Relaxed surfaces of Si3P2Be4Se3 (P-4m2)

Miller indices refer to the conventional cell with roughly a = 3.7 Å, c = 15.6 Å. A slab's termination, or an adsorbate's site, needn't be the most stable one. Unless it was free, the lattice is the bulk crystal's, which may come from another functional.

A (001) slab (8 Be, 4 P, 6 Se and 6 Si atoms), relaxed in r2SCAN with the first 10 atoms held:
24
Lattice="5.2091 0 0 0 5.2091 0 0 0 29.4508" pbc="T T F"
Be 1.302 1.302 12.091
Be 3.907 3.907 12.091
P 2.605 0 13.252
P 0 2.605 13.252
Si 3.907 1.302 14.608
Si 1.302 3.907 14.608
Si 0 0 16.009
Si 2.605 2.605 16.009
Si 1.302 1.302 17.409
Si 3.907 3.907 17.409
Be 3.907 3.907 8.074
Se 2.495 0.109 8.158
Se 0.109 2.495 8.158
Be 3.907 1.302 9.499
Be 1.302 3.907 9.499
Se 2.607 2.607 10.799
Se 5.206 5.206 10.799
P 2.602 0.003 18.767
P 0.003 2.602 18.767
Be 3.907 1.302 19.94
Be 1.302 3.907 19.94
Se 2.714 2.714 21.292
Se 5.099 5.099 21.292
Be 1.302 1.302 21.374

A (116) slab (24 Be, 12 P, 18 Se and 18 Si atoms), relaxed in r2SCAN:
72
Lattice="5.2091 0 0 0 22.0463 0 0 0 23.3188" pbc="T T F"
Si 0.165 11.09 6.637
P 0.094 7.189 6.901
Se 0.012 3.572 7.011
P 5.139 14.688 6.988
Se 5.143 18.297 7.006
Se 5.186 21.96 7.022
Si 4.358 9.16 7.378
Be 4.208 5.423 7.48
Si 4.098 12.882 7.474
Be 4.117 16.458 7.541
Be 4.194 1.743 7.566
Be 4.157 20.129 7.55
P 2.578 5.303 8.819
Si 1.334 7.208 8.793
Si 2.571 9.159 8.823
Si 1.17 11.023 8.804
Be 1.156 14.623 8.832
Be 1.255 3.575 8.883
Se 2.454 16.469 8.925
Be 1.17 18.298 8.86
Se 2.494 20.123 8.94
Be 1.212 21.951 8.88
Se 2.532 1.733 8.958
P 2.464 12.895 8.985
P 5.175 3.475 10.663
Si 3.89 5.362 10.698
Si 5.202 7.283 10.698
Be 3.823 12.805 10.736
Se 5.101 14.648 10.725
Se 5.095 18.292 10.736
Be 3.855 1.732 10.809
Si 3.876 9.201 10.776
P 5.162 11.069 10.764
Be 3.775 16.467 10.762
Be 3.798 20.118 10.785
Se 5.135 21.941 10.754
Si 1.271 3.506 12.543
Be 1.25 10.975 12.51
Be 1.194 14.636 12.534
P 2.558 1.638 12.555
Si 2.598 5.424 12.621
Si 1.286 7.345 12.62
Se 2.531 12.812 12.565
Se 2.49 16.462 12.583
Be 1.171 18.287 12.557
Se 2.497 20.105 12.593
Be 1.218 21.948 12.582
P 2.57 9.232 12.656
P 5.068 21.859 14.334
Be 3.86 9.132 14.436
Se 5.136 10.974 14.361
Be 3.817 12.802 14.439
Se 5.098 14.63 14.379
Se 5.058 18.285 14.394
Si 3.775 1.684 14.515
Si 5.176 3.548 14.496
Si 3.938 5.499 14.526
P 5.183 7.404 14.5
Be 3.774 16.456 14.459
Be 3.76 20.13 14.487
Be 1.604 7.284 15.838
Be 1.589 10.964 15.752
Be 1.553 14.625 15.768
Be 1.512 18.296 15.778
Si 1.493 21.871 15.845
Si 1.754 3.547 15.94
Se 2.616 9.135 16.308
Se 2.581 12.794 16.297
Se 2.539 16.457 16.312
P 2.534 20.065 16.331
P 2.698 5.518 16.418
Si 2.77 1.617 16.682

A (001) slab (4 Be, 2 P, 3 Se and 3 Si atoms), relaxed in r2SCAN with the first 4 atoms held:
12
Lattice="3.6834 0 0 0 3.6834 0 0 0 28.0504" pbc="T T F"
Be 0 1.842 12.042
Se 1.842 1.842 13.325
Be 1.842 0 14.608
Se 0 0 15.89
Si 0 1.842 6.964
P 1.842 1.842 8.322
Be 1.842 0 9.492
Se 0 0 10.768
Be 0 1.842 17.177
P 1.842 1.842 18.373
Si 1.842 0 19.727
Si 0 0 21.348

A (001) slab (4 Be, 2 P, 3 Se and 3 Si atoms), relaxed in r2SCAN with the first 4 atoms held:
12
Lattice="3.6834 0 0 0 3.6834 0 0 0 28.0504" pbc="T T F"
Be 0 1.842 12.042
Se 1.842 1.842 13.325
Be 1.842 0 14.608
Se 0 0 15.89
Si 0 1.842 6.93
P 1.842 1.842 8.309
Be 1.842 0 9.488
Se 0 0 10.765
Be 0 1.842 17.182
P 1.842 1.842 18.364
Si 1.842 0 19.714
Si 0 0 21.234

A (100) slab (12 Be, 6 P, 9 Se and 9 Si atoms), relaxed in r2SCAN with the first 12 atoms held:
36
Lattice="3.6834 0 0 0 15.5508 0 0 0 23.1085" pbc="T T F"
P 1.842 2.756 10.633
Be 0 3.918 10.633
Se 1.842 7.775 10.633
Be 0 9.059 10.633
P 1.842 12.795 10.633
Si 0 14.15 10.633
Si 0 0 12.475
Si 1.842 1.4 12.475
Se 0 5.211 12.475
Be 1.842 6.492 12.475
Se 0 10.34 12.475
Be 1.842 11.633 12.475
P 1.842 12.756 6.816
P 1.842 2.641 6.881
Se 1.842 7.713 6.86
Si 0 13.934 7.306
Be 0 3.555 7.385
Be 0 8.689 7.385
Si 1.842 1.484 8.726
Si 0 0.097 8.806
Se 0 5.237 8.803
Be 1.842 6.491 8.754
Se 0 10.354 8.786
Be 1.842 11.618 8.797
P 1.842 2.803 14.284
Be 0 3.943 14.338
Se 1.842 7.789 14.307
P 1.842 12.83 14.305
Be 0 9.072 14.369
Si 0 14.182 14.407
Si 1.842 1.018 15.596
Be 1.842 6.134 15.707
Be 1.842 11.283 15.738
Se 0 5.139 16.247
Se 0 10.274 16.251
Si 0 15.463 16.396

A (101) slab (12 Be, 6 P, 9 Se and 9 Si atoms), relaxed in r2SCAN with the first 12 atoms held:
36
Lattice="3.6834 0 0 0 15.9811 0 0 0 23.7635" pbc="T T F"
Se 1.842 7.142 10.534
Si 0 15.132 10.534
Be 0 8.39 10.83
Si 1.842 0.514 10.857
Se 0 4.221 11.735
P 1.842 12.026 11.691
Be 1.842 5.468 12.031
Si 0 13.345 12.004
Se 0 9.213 12.917
P 1.842 1.408 12.962
Be 0 2.539 13.229
Be 1.842 10.471 13.215
Se 1.842 7.92 6.88
Si 0 15.909 6.921
Be 0 8.725 7.62
Si 1.842 0.906 7.824
P 1.842 12.78 8.035
Se 0 4.988 8.063
Be 1.842 6.194 8.344
Si 0 14.038 8.364
Se 0 10.058 9.368
P 1.842 2.345 9.478
Be 0 3.481 9.6
Be 1.842 11.304 9.592
Se 1.842 6.351 14.13
Si 0 14.371 14.114
Be 0 7.591 14.467
Si 1.842 15.708 14.508
Be 1.842 4.49 15.137
P 1.842 11.283 15.326
Se 0 3.421 15.438
Si 0 12.556 15.514
Be 0 1.362 16.339
Be 1.842 9.404 16.299
P 1.842 0.404 16.6
Se 0 8.324 16.592
